Relaxed surfaces of AsNbCZr (P-6m2)

Miller indices refer to the conventional cell with roughly a = 3.4 Å, c = 12.2 Å. A slab's termination, or an adsorbate's site, needn't be the most stable one. Unless it was free, the lattice is the bulk crystal's, which may come from another functional.

A (0001) slab with As beyond the crystal's formula (As3C2Nb2Zr2), relaxed in r2SCAN:
9
Lattice="3.3985 0 0 -1.6993 2.9432 0 0 0 27.2303" pbc="T T F"
As 0 1.962 7.363
Nb 1.699 0.981 9.28
C 0 0 10.422
Zr 0 1.962 11.701
As 1.699 0.981 13.615
Zr 0 1.962 15.529
C 0 0 16.808
Nb 1.699 0.981 17.951
As 0 1.962 19.867
